Relaxed surfaces of TiMo7 (P4/mmm)

Miller indices refer to the conventional cell with roughly a = 4.5 Å, c = 6.3 Å. A slab's termination, or an adsorbate's site, needn't be the most stable one. Unless it was free, the lattice is the bulk crystal's, which may come from another functional.

A (001) slab (14 Mo and 2 Ti atoms), relaxed in r2SCAN with the first 10 atoms held:
16
Lattice="4.4492 0 0 0 4.4492 0 0 0 25.725" pbc="T T F"
Mo 2.225 0 6.239
Mo 0 2.225 6.239
Mo 2.225 2.225 7.622
Mo 0 0 7.651
Mo 2.225 0 9.234
Mo 0 2.225 9.234
Ti 0 0 10.82
Mo 2.225 2.225 10.82
Mo 2.225 0 12.405
Mo 0 2.225 12.405
Mo 2.225 2.225 13.932
Mo 0 0 13.967
Mo 2.225 0 15.572
Mo 0 2.225 15.572
Mo 2.225 2.225 16.886
Ti 0 0 17.118

A (001) slab (14 Mo and 2 Ti atoms), relaxed in r2SCAN with the first 10 atoms held:
16
Lattice="4.4492 0 0 0 4.4492 0 0 0 25.725" pbc="T T F"
Ti 0 0 6.091
Mo 2.225 2.225 6.322
Mo 2.225 0 7.64
Mo 0 2.225 7.64
Mo 0 0 9.253
Mo 2.225 2.225 9.253
Mo 2.225 0 10.82
Mo 0 2.225 10.82
Ti 0 0 12.405
Mo 2.225 2.225 12.405
Mo 2.225 0 13.987
Mo 0 2.225 13.987
Mo 0 0 15.571
Mo 2.225 2.225 15.602
Mo 2.225 0 16.983
Mo 0 2.225 16.983

A (001) slab with H added as an adsorbate (1 H, 28 Mo and 4 Ti atoms), relaxed in r2SCAN with the first 20 atoms held:
33
Lattice="4.4492 4.4492 0 -4.4492 4.4492 0 0 0 25.725" pbc="T T F"
Mo 0 2.225 6.239
Mo -2.225 4.449 6.239
Mo 2.225 4.449 6.239
Mo 0 6.674 6.239
Mo -2.225 2.225 7.622
Mo 2.225 2.225 7.622
Mo 0 0 7.651
Mo 0 4.449 7.651
Mo 0 2.225 9.234
Mo -2.225 4.449 9.234
Mo 2.225 4.449 9.234
Mo 0 6.674 9.234
Ti 0 0 10.82
Mo -2.225 2.225 10.82
Mo 2.225 2.225 10.82
Ti 0 4.449 10.82
Mo 0 2.225 12.405
Mo -2.225 4.449 12.405
Mo 2.225 4.449 12.405
Mo 0 6.674 12.405
Mo -2.23 2.23 13.917
Mo 2.219 2.23 13.956
Mo -4.44 4.44 13.957
Mo -0.012 4.461 13.981
Mo 0.005 2.22 15.552
Mo -2.222 4.442 15.575
Mo 2.229 4.444 15.552
Mo 0.008 6.671 15.575
Mo -2.268 2.268 16.864
Mo 1.989 2.461 17.03
Ti -4.38 4.38 17.07
Ti 0.031 4.418 17.219
H 1.105 3.344 18.411

A (001) slab with H added as an adsorbate (1 H, 28 Mo and 4 Ti atoms), relaxed in r2SCAN with the first 20 atoms held:
33
Lattice="4.4492 4.4492 0 -4.4492 4.4492 0 0 0 25.725" pbc="T T F"
Ti 0 0 6.091
Ti 0 4.449 6.091
Mo -2.225 2.225 6.322
Mo 2.225 2.225 6.322
Mo 0 2.225 7.64
Mo -2.225 4.449 7.64
Mo 2.225 4.449 7.64
Mo 0 6.674 7.64
Mo 0 0 9.253
Mo -2.225 2.225 9.253
Mo 2.225 2.225 9.253
Mo 0 4.449 9.253
Mo 0 2.225 10.82
Mo -2.225 4.449 10.82
Mo 2.225 4.449 10.82
Mo 0 6.674 10.82
Ti 0 0 12.405
Mo -2.225 2.225 12.405
Mo 2.225 2.225 12.405
Ti 0 4.449 12.405
Mo -0.006 2.215 14.001
Mo -2.234 4.443 14.001
Mo 2.214 4.448 14.003
Mo -0.001 6.663 14.003
Mo -0.017 4.432 15.534
Mo 4.445 4.445 15.531
Mo -2.214 2.236 15.576
Mo 2.223 2.223 15.569
Mo 2.01 4.63 17.044
Mo 0.181 6.459 17.044
Mo 0.207 2.005 17.103
Mo -2.444 4.657 17.103
H 1.09 1.09 18.532

A (001) slab with H added as an adsorbate (1 H, 28 Mo and 4 Ti atoms), relaxed in r2SCAN with the first 20 atoms held:
33
Lattice="4.4492 4.4492 0 -4.4492 4.4492 0 0 0 25.725" pbc="T T F"
Mo 0 2.225 6.239
Mo -2.225 4.449 6.239
Mo 2.225 4.449 6.239
Mo 0 6.674 6.239
Mo -2.225 2.225 7.622
Mo 2.225 2.225 7.622
Mo 0 0 7.651
Mo 0 4.449 7.651
Mo 0 2.225 9.234
Mo -2.225 4.449 9.234
Mo 2.225 4.449 9.234
Mo 0 6.674 9.234
Ti 0 0 10.82
Mo -2.225 2.225 10.82
Mo 2.225 2.225 10.82
Ti 0 4.449 10.82
Mo 0 2.225 12.405
Mo -2.225 4.449 12.405
Mo 2.225 4.449 12.405
Mo 0 6.674 12.405
Mo -2.225 2.225 13.933
Mo 2.225 2.225 13.933
Mo 0 0.002 13.964
Mo 0 4.447 13.964
Mo 0 2.225 15.576
Mo -2.225 4.449 15.573
Mo 2.225 4.449 15.573
Mo 0 6.674 15.57
Mo -2.208 6.674 16.894
Mo 2.208 6.674 16.894
Ti 0 4.465 17.116
Ti 0 8.882 17.116
H 0 2.225 17.513

A (001) slab (28 Mo and 4 Ti atoms), relaxed in r2SCAN with the first 20 atoms held:
32
Lattice="4.4492 4.4492 0 -4.4492 4.4492 0 0 0 25.725" pbc="T T F"
Ti 0 0 6.091
Ti 0 4.449 6.091
Mo -2.225 2.225 6.322
Mo 2.225 2.225 6.322
Mo 0 2.225 7.64
Mo -2.225 4.449 7.64
Mo 2.225 4.449 7.64
Mo 0 6.674 7.64
Mo 0 0 9.253
Mo -2.225 2.225 9.253
Mo 2.225 2.225 9.253
Mo 0 4.449 9.253
Mo 0 2.225 10.82
Mo -2.225 4.449 10.82
Mo 2.225 4.449 10.82
Mo 0 6.674 10.82
Ti 0 0 12.405
Mo -2.225 2.225 12.405
Mo 2.225 2.225 12.405
Ti 0 4.449 12.405
Mo -0.002 2.213 14.004
Mo -2.236 4.447 14.004
Mo 2.213 4.448 14.004
Mo -0.001 6.662 14.004
Mo -0.011 4.438 15.542
Mo 4.438 4.438 15.542
Mo -2.22 2.229 15.582
Mo 2.229 2.229 15.581
Mo 0.164 2.041 17.041
Mo -2.409 4.613 17.041
Mo 2.038 4.611 17.042
Mo 0.162 6.487 17.042

A (001) slab (28 Mo and 4 Ti atoms), relaxed in r2SCAN with the first 20 atoms held:
32
Lattice="4.4492 4.4492 0 -4.4492 4.4492 0 0 0 25.725" pbc="T T F"
Mo 0 2.225 6.239
Mo -2.225 4.449 6.239
Mo 2.225 4.449 6.239
Mo 0 6.674 6.239
Mo -2.225 2.225 7.622
Mo 2.225 2.225 7.622
Mo 0 0 7.651
Mo 0 4.449 7.651
Mo 0 2.225 9.234
Mo -2.225 4.449 9.234
Mo 2.225 4.449 9.234
Mo 0 6.674 9.234
Ti 0 0 10.82
Mo -2.225 2.225 10.82
Mo 2.225 2.225 10.82
Ti 0 4.449 10.82
Mo 0 2.225 12.405
Mo -2.225 4.449 12.405
Mo 2.225 4.449 12.405
Mo 0 6.674 12.405
Mo -2.225 2.225 13.936
Mo 2.224 2.225 13.936
Mo 0 0 13.969
Mo 0 4.45 13.969
Mo -0.001 2.226 15.576
Mo -2.226 4.45 15.575
Mo 2.224 4.45 15.576
Mo -0.001 6.675 15.575
Mo -2.229 2.229 16.89
Mo 2.216 2.233 16.89
Ti -4.447 4.447 17.122
Ti -0.004 4.453 17.122

A (001) slab (28 Mo and 4 Ti atoms), relaxed in HSE06+D4 with the first 20 atoms held:
32
Lattice="4.4492 4.4492 0 -4.4492 4.4492 0 0 0 25.725" pbc="T T F"
Ti 0 0 6.091
Ti 0 4.449 6.091
Mo -2.225 2.225 6.322
Mo 2.225 2.225 6.322
Mo 0 2.225 7.64
Mo -2.225 4.449 7.64
Mo 2.225 4.449 7.64
Mo 0 6.674 7.64
Mo 0 0 9.253
Mo -2.225 2.225 9.253
Mo 2.225 2.225 9.253
Mo 0 4.449 9.253
Mo 0 2.225 10.82
Mo -2.225 4.449 10.82
Mo 2.225 4.449 10.82
Mo 0 6.674 10.82
Ti 0 0 12.405
Mo -2.225 2.225 12.405
Mo 2.225 2.225 12.405
Ti 0 4.449 12.405
Mo -0.002 2.213 13.97
Mo -2.236 4.447 13.97
Mo 2.213 4.448 13.97
Mo -0.002 6.662 13.97
Mo 2.221 2.221 15.517
Mo -0.005 4.444 15.477
Mo 4.443 4.443 15.477
Mo 2.22 6.67 15.518
Mo 0.175 2.017 16.964
Mo -2.432 4.624 16.964
Mo 2.017 4.625 16.966
Mo 0.175 6.467 16.966

A (001) slab with H added as an adsorbate (1 H, 28 Mo and 4 Ti atoms), relaxed in HSE06+D4 with the first 20 atoms held:
33
Lattice="4.4492 4.4492 0 -4.4492 4.4492 0 0 0 25.725" pbc="T T F"
Ti 0 0 6.091
Ti 0 4.449 6.091
Mo -2.225 2.225 6.322
Mo 2.225 2.225 6.322
Mo 0 2.225 7.64
Mo -2.225 4.449 7.64
Mo 2.225 4.449 7.64
Mo 0 6.674 7.64
Mo 0 0 9.253
Mo -2.225 2.225 9.253
Mo 2.225 2.225 9.253
Mo 0 4.449 9.253
Mo 0 2.225 10.82
Mo -2.225 4.449 10.82
Mo 2.225 4.449 10.82
Mo 0 6.674 10.82
Ti 0 0 12.405
Mo -2.225 2.225 12.405
Mo 2.225 2.225 12.405
Ti 0 4.449 12.405
Mo -0.005 2.215 13.967
Mo -2.234 4.444 13.967
Mo 2.213 4.45 13.968
Mo 0 6.663 13.968
Mo 0.003 0.003 15.467
Mo 2.217 2.217 15.505
Mo -0.012 4.437 15.475
Mo 2.223 6.672 15.514
Mo 0.224 1.988 17.02
Mo 1.996 4.636 16.967
Mo -2.462 4.673 17.02
Mo 0.187 6.445 16.967
H 1.098 1.098 18.458
